Relaxed surfaces of NdSrNi2 (R3m)

Miller indices refer to the conventional cell with roughly a = 4.0 Å, c = 45.1 Å. A slab's termination, or an adsorbate's site, needn't be the most stable one. Unless it was free, the lattice is the bulk crystal's, which may come from another functional.

A (0001) slab (2 Nd, 4 Ni and 2 Sr atoms, net moment 0.3 μB), relaxed in r2SCAN with the first 4 atoms held:
8
Lattice="4.0561 0 0 -2.0281 3.5127 0 0 0 26.7618" pbc="T T F"
Nd 0 0 11.713
Ni 0 2.342 13.746
Ni 2.028 1.171 13.753
Nd 0 0 15.481
Sr 0 0 7.784
Ni 2.028 1.171 9.787
Ni 0 2.342 9.787
Sr 2.028 1.171 18.928

A (02-27) slab (14 Nd, 28 Ni and 14 Sr atoms, net moment 1.1 μB), relaxed in r2SCAN with the first 19 atoms held:
56
Lattice="4.0561 0 0 2.0281 31.1197 0 0 0 26.8168" pbc="T T F"
Sr 4.056 4.571 11.306
Nd 2.028 0.866 11.509
Ni 4.056 14.605 11.618
Nd 2.028 12.328 12.21
Ni 2.028 30.003 12.181
Ni 4.056 25.918 12.279
Ni 4.056 10.199 12.843
Sr 2.028 23.612 12.864
Sr 4.056 19.668 13.001
Nd 2.028 15.963 13.203
Ni 4.056 29.702 13.313
Ni 4.056 13.981 13.876
Nd 2.028 27.425 13.905
Ni 2.028 9.895 13.974
Ni 4.056 25.296 14.537
Sr 4.056 7.59 14.558
Sr 2.028 3.646 14.695
Nd 2.028 31.06 14.897
Ni 2.028 13.68 15.007
Sr 2.028 5.41 7.764
Sr 4.056 9.551 7.758
Ni 4.056 28.453 8.228
Nd 4.056 1.357 8.254
Ni 2.028 15.459 8.353
Nd 4.056 13.287 8.945
Ni 4.056 30.728 8.851
Ni 2.028 27.595 9.007
Sr 4.056 25.205 9.053
Ni 2.028 11.162 9.481
Sr 2.028 20.856 9.512
Nd 4.056 16.835 9.769
Ni 2.028 30.36 9.908
Ni 2.028 14.868 10.532
Ni 4.056 10.847 10.561
Nd 4.056 28.384 10.852
Sr 2.028 8.52 11.117
Ni 2.028 26.299 11.132
Nd 4.056 11.388 15.561
Ni 2.028 25.376 15.693
Ni 2.028 9.228 16.22
Sr 2.028 18.762 16.537
Nd 4.056 14.965 16.615
Nd 4.056 27.672 16.725
Ni 4.056 30.899 17.088
Ni 2.028 12.933 17.166
Sr 4.056 23.611 17.159
Ni 4.056 8.99 17.359
Ni 2.028 29.883 17.602
Ni 2.028 25.804 17.944
Sr 2.028 6.678 17.984
Ni 4.056 12.428 18.137
Sr 4.056 1.826 18.206
Nd 2.028 10.51 18.73
Ni 2.028 27.905 18.868
Ni 4.056 26.506 18.993
Nd 4.056 29.537 19.704

A (11-20) slab (12 Nd, 24 Ni and 12 Sr atoms, net moment 2.2 μB), relaxed in r2SCAN:
48
Lattice="7.0254 0 0 2.3418 15.0104 0 0 0 25.6603" pbc="T T F"
Sr 4.61 7.156 7.455
Sr 2.313 11.285 7.56
Nd 7.02 0.05 7.92
Ni 2.381 1.937 7.912
Ni 4.73 1.994 7.894
Nd 7.088 3.622 7.911
Ni 4.68 13.333 7.928
Ni 6.996 13.326 7.927
Sr 8.159 7.306 9.623
Sr 5.812 11.074 9.604
Nd 3.548 3.763 9.72
Nd 3.52 0.028 9.831
Ni 3.479 13.109 9.836
Ni 8.197 13.098 9.833
Ni 1.196 2.017 9.89
Ni 5.881 2.02 9.891
Sr 4.67 7.304 11.692
Nd 7.069 3.83 11.837
Sr 2.307 10.991 11.788
Ni 4.672 13.053 11.831
Ni 7.005 13.058 11.83
Ni 2.385 2.068 11.857
Ni 4.689 2.082 11.851
Nd 2.343 14.993 11.855
Ni 1.177 2.082 13.809
Ni 5.897 2.068 13.803
Nd 3.556 3.83 13.824
Ni 3.492 13.058 13.83
Ni 8.184 13.053 13.83
Nd 5.856 14.993 13.805
Sr 5.819 10.991 13.872
Sr 1.157 7.304 13.969
Nd 0.007 0.028 15.829
Ni 2.368 2.02 15.769
Ni 4.709 2.017 15.77
Ni 4.684 13.098 15.827
Ni 6.992 13.109 15.824
Nd 7.06 3.763 15.94
Sr 4.646 7.306 16.037
Sr 2.299 11.074 16.056
Nd 3.508 0.05 17.741
Ni 5.894 1.937 17.748
Nd 3.575 3.622 17.749
Ni 3.483 13.326 17.733
Ni 8.193 13.333 17.732
Ni 1.217 1.994 17.766
Sr 5.826 11.285 18.1
Sr 8.123 7.156 18.205

A (1 1 -2 12) slab (12 Nd, 24 Ni and 12 Sr atoms, net moment 1.9 μB), relaxed in r2SCAN with the first 20 atoms held:
48
Lattice="7.0254 0 0 2.3418 17.0623 0 0 0 28.1119" pbc="T T F"
Ni 4.684 1.908 12.31
Ni 7.025 1.913 12.313
Ni 1.171 6.322 12.39
Ni 3.513 6.328 12.394
Sr 7.025 11.91 13.105
Sr 8.196 16.189 13.113
Nd 2.342 3.569 13.208
Nd 5.854 7.848 13.215
Ni 1.171 0.944 14.095
Ni 3.513 0.948 14.097
Ni 4.684 5.357 14.174
Ni 7.025 5.364 14.178
Sr 3.513 10.945 14.889
Sr 4.684 15.225 14.897
Nd 5.854 2.604 14.992
Nd 2.342 6.884 14.999
Ni 2.342 17.046 15.881
Ni 7.025 17.042 15.879
Ni 1.171 4.393 15.959
Ni 3.513 4.4 15.962
Sr 2.368 2.516 7.713
Ni 7.022 3.978 8.947
Ni 4.709 3.988 8.955
Sr 5.875 1.246 9.462
Nd 2.349 5.565 9.78
Ni 1.192 2.905 10.547
Ni 3.51 2.9 10.545
Ni 4.705 7.263 10.68
Ni 7.033 7.294 10.686
Sr 3.474 13.013 11.099
Sr 2.35 0.153 11.291
Nd 5.86 4.615 11.445
Nd 2.373 8.735 11.509
Nd 2.34 1.635 16.78
Nd 5.856 5.922 16.805
Sr 6.973 9.915 16.757
Sr 8.194 14.264 16.922
Ni 3.539 16.242 17.602
Ni 5.834 16.253 17.611
Ni 4.678 3.401 17.672
Ni 7.029 3.401 17.679
Nd 5.862 0.684 18.457
Nd 2.346 4.819 18.634
Sr 3.377 8.923 18.592
Ni 1.181 2.35 19.374
Ni 3.529 2.349 19.38
Nd 5.865 3.737 20.169
Sr 6.844 7.613 20.406

A (1 0 -1 10) slab (8 Nd, 16 Ni and 8 Sr atoms, net moment 1 μB), relaxed in r2SCAN with the first 16 atoms held:
32
Lattice="4.0561 0 0 0 19.0372 0 0 0 25.1062" pbc="T T F"
Ni 2.028 5.311 10.53
Sr 0 2.962 10.877
Ni 0 10.563 10.888
Nd 2.028 8.24 11.215
Sr 0 17.588 11.348
Ni 0 6.035 11.45
Nd 0 13.371 11.667
Ni 2.028 11.289 11.807
Ni 0 7.472 13.299
Sr 2.028 5.123 13.647
Ni 2.028 12.724 13.658
Nd 0 10.4 13.985
Sr 2.028 0.711 14.118
Ni 2.028 8.196 14.22
Nd 2.028 15.532 14.437
Ni 0 13.449 14.577
Sr 2.028 0.895 7.949
Ni 0 3.204 8.011
Ni 2.028 8.251 8.446
Nd 0 6.082 8.508
Sr 2.028 15.339 8.494
Ni 2.028 3.864 8.754
Nd 2.028 11.101 8.923
Ni 0 9.049 9.15
Ni 2.028 9.704 15.972
Ni 0 14.869 16.401
Sr 0 7.454 16.513
Ni 0 10.51 16.712
Nd 2.028 12.585 16.668
Sr 0 2.993 16.977
Nd 0 17.556 17.09
Ni 2.028 15.723 17.157

A (0001) slab (2 Nd, 4 Ni and 2 Sr atoms, net moment 0.3 μB), relaxed in r2SCAN with the first 4 atoms held:
8
Lattice="4.0561 0 0 -2.0281 3.5127 0 0 0 27.0098" pbc="T T F"
Sr 2.028 1.171 11.529
Ni 0 0 13.594
Ni 0 2.342 13.599
Nd 2.028 1.171 15.481
Sr 0 0 7.791
Ni 0 0 17.561
Ni 0 2.342 17.559
Nd 2.028 1.171 19.19

A (11-29) slab (12 Nd, 24 Ni and 12 Sr atoms, net moment 1.7 μB), relaxed in r2SCAN with the first 21 atoms held:
48
Lattice="7.0254 0 0 -1.1709 16.1966 0 0 0 27.8181" pbc="T T F"
Ni 1.171 10.469 11.888
Ni 3.513 10.475 11.891
Sr 0 16.101 11.983
Ni 0 6.078 12.297
Ni 4.684 6.074 12.295
Nd 5.854 12.077 12.54
Nd 2.342 7.822 13.004
Sr 5.854 3.397 13.399
Ni 0 9.714 13.77
Ni 4.684 9.707 13.768
Sr 3.513 15.34 13.862
Ni 1.171 5.312 14.175
Ni 3.513 5.316 14.176
Nd 2.342 11.315 14.419
Nd 5.854 7.061 14.883
Sr 2.342 2.635 15.278
Ni 1.171 8.945 15.647
Ni 3.513 8.952 15.65
Sr 0 14.578 15.742
Ni 4.684 4.55 16.054
Ni 0 4.554 16.056
Sr 2.393 6.079 7.702
Ni -0.002 7.719 8.724
Ni 4.71 7.751 8.735
Nd 2.343 9.403 9.373
Sr 5.866 5.08 9.552
Sr 4.674 0.829 9.896
Ni 0.009 11.244 10.084
Ni 4.707 11.206 10.081
Ni 1.195 6.848 10.439
Ni 3.509 6.859 10.443
Nd 2.375 12.749 10.73
Nd 5.864 8.662 11.13
Sr 2.344 4.175 11.474
Nd 5.866 10.565 16.303
Nd 2.34 6.301 16.774
Sr 5.839 1.921 17.403
Ni 0.006 8.16 17.468
Ni 4.681 8.153 17.458
Sr 3.437 13.698 17.683
Ni 1.194 3.942 17.855
Ni 3.488 3.962 17.862
Nd 2.35 9.683 18.259
Nd 5.863 5.552 18.537
Ni 1.181 7.321 19.274
Ni 3.529 7.322 19.278
Sr -0.15 12.715 19.614
Nd 5.86 8.79 19.9

A (0 1 -1 11) slab (8 Nd, 16 Ni and 8 Sr atoms), relaxed in r2SCAN with the first 16 atoms held:
32
Lattice="4.0561 0 0 2.0281 19.7789 0 0 0 25.1628" pbc="T T F"
Ni 4.056 2.265 10.426
Ni 4.056 16.781 10.539
Nd 2.028 4.344 10.667
Nd 2.028 18.976 10.879
Sr 4.056 13.688 10.971
Ni 2.028 1.508 11.319
Ni 2.028 16.022 11.43
Sr 4.056 7.778 12.071
Ni 4.056 19.756 13.092
Ni 2.028 14.494 13.205
Nd 4.056 2.057 13.333
Nd 4.056 16.688 13.545
Sr 2.028 11.401 13.637
Ni 2.028 18.999 13.985
Ni 4.056 13.735 14.096
Sr 2.028 5.491 14.737
Ni 2.028 4.593 7.929
Nd 4.056 6.442 8.071
Ni 2.028 19.209 8.149
Sr 2.028 16.176 8.245
Nd 2.028 1.498 8.298
Ni 4.056 3.767 8.686
Ni 4.056 18.366 8.854
Sr 2.028 10.101 9.18
Ni 2.028 17.394 15.642
Ni 4.056 12.194 15.792
Nd 4.056 19.443 15.981
Nd 2.028 14.407 16.153
Ni 4.056 16.561 16.312
Sr 4.056 9.214 16.513
Ni 2.028 11.517 16.522
Sr 4.056 3.076 17.425

A (11-26) slab (12 Nd, 24 Ni and 12 Sr atoms, net moment 1.1 μB), relaxed in r2SCAN with the first 18 atoms held:
48
Lattice="7.0254 0 0 2.3418 15.5488 0 0 0 27.3234" pbc="T T F"
Sr 2.342 7.507 11.676
Nd 5.854 15.49 11.732
Ni 4.684 9.501 12.215
Ni 7.025 9.505 12.216
Sr 1.171 3.34 12.65
Nd 2.342 11.323 12.707
Ni 4.684 13.286 13.237
Ni 7.025 13.293 13.239
Sr 5.854 6.978 13.634
Nd 2.342 14.961 13.69
Ni 3.513 8.976 14.174
Ni 8.196 8.972 14.172
Sr 4.684 2.81 14.608
Nd 5.854 10.794 14.665
Ni 3.513 12.764 15.197
Ni 8.196 12.756 15.195
Sr 2.342 6.449 15.591
Nd 5.854 14.431 15.648
Sr 2.317 8.92 7.652
Sr 1.243 4.561 8.539
Ni 4.692 10.722 8.489
Ni 7.005 10.731 8.495
Nd 2.341 12.442 8.932
Ni 4.713 14.298 9.429
Ni 7.05 14.347 9.431
Sr 5.849 8.141 9.583
Nd 0.061 0.376 9.864
Ni 3.495 10.043 10.286
Ni 8.211 10.043 10.288
Sr 4.738 3.786 10.547
Nd 5.858 11.913 10.759
Ni 3.516 13.795 11.326
Ni 8.203 13.8 11.33
Ni 4.703 8.411 16.082
Ni 7.001 8.418 16.084
Nd 2.338 10.264 16.625
Sr 1.124 2.251 16.673
Ni 4.68 12.186 17.088
Ni 7.028 12.189 17.095
Nd 2.348 13.805 17.677
Sr 5.81 5.985 17.755
Ni 8.21 8.044 17.947
Ni 3.491 8.076 17.954
Nd 5.865 9.725 18.457
Sr 4.627 1.501 18.688
Ni 3.53 11.572 18.988
Ni 8.209 11.577 18.982
Nd 5.865 13.122 19.421

A (12-35) slab (16 Nd, 32 Ni and 16 Sr atoms, net moment 4.9 μB), relaxed in r2SCAN with the first 25 atoms held:
64
Lattice="10.7315 0 0 -0.7665 15.1727 0 0 0 25.8876" pbc="T T F"
Sr 0.767 6.895 11.012
Ni 6.899 12.8 10.988
Ni 5.366 1.566 11.121
Sr 9.198 10.688 11.124
Ni 7.665 1.509 11.56
Nd 9.198 14.598 11.7
Ni 0.767 12.667 11.863
Nd 9.965 3.154 12.25
Sr 7.665 6.701 12.326
Ni 3.066 12.607 12.302
Ni 1.533 1.372 12.435
Sr 5.366 10.494 12.437
Ni 3.833 1.315 12.874
Nd 5.366 14.405 13.014
Ni 7.665 12.473 13.177
Nd 6.132 2.96 13.563
Sr 3.833 6.507 13.639
Ni 9.965 12.413 13.615
Ni 8.432 1.179 13.748
Sr 1.533 10.3 13.751
Ni 0 1.121 14.187
Nd 1.533 14.211 14.327
Ni 3.833 12.279 14.49
Nd 2.3 2.766 14.877
Ni 6.132 12.219 14.929
Ni 3.621 0.081 7.823
Nd -0.415 15.032 8.023
Sr 8.583 7.322 8.292
Sr 6.256 11.317 8.332
Nd 0.05 3.522 8.523
Ni 3.918 13.354 8.484
Ni 2.282 1.848 8.589
Ni 4.597 1.844 8.992
Nd 6.05 15.025 9.102
Ni 8.417 13.241 9.345
Sr 4.558 7.141 9.413
Sr 2.193 11.11 9.437
Ni 9.162 1.667 9.733
Nd 6.935 3.456 9.655
Ni -0.075 13.082 9.804
Ni 0.746 1.639 10.308
Nd 2.345 14.801 10.455
Ni 4.624 12.825 10.567
Nd 3.109 3.352 10.913
Ni 4.557 1.019 15.036
Nd 8.458 14.098 15.344
Sr 0.061 6.232 15.357
Ni 6.873 0.876 15.494
Sr 8.481 10.281 15.527
Ni -0.029 12.244 15.842
Ni 2.242 12.107 16.13
Nd 9.113 2.401 16.192
Ni 0.766 0.794 16.418
Sr 6.699 5.984 16.469
Sr 4.531 10.136 16.626
Ni 3.055 0.8 16.839
Nd 4.459 13.865 16.772
Ni 6.874 12.587 17.083
Nd 5.39 2.121 17.411
Ni 9.097 12.807 17.538
Ni 6.918 15.115 17.486
Ni 9.161 15.157 17.903
Sr 0.986 13.595 18.414
Sr 1.322 2.467 18.683
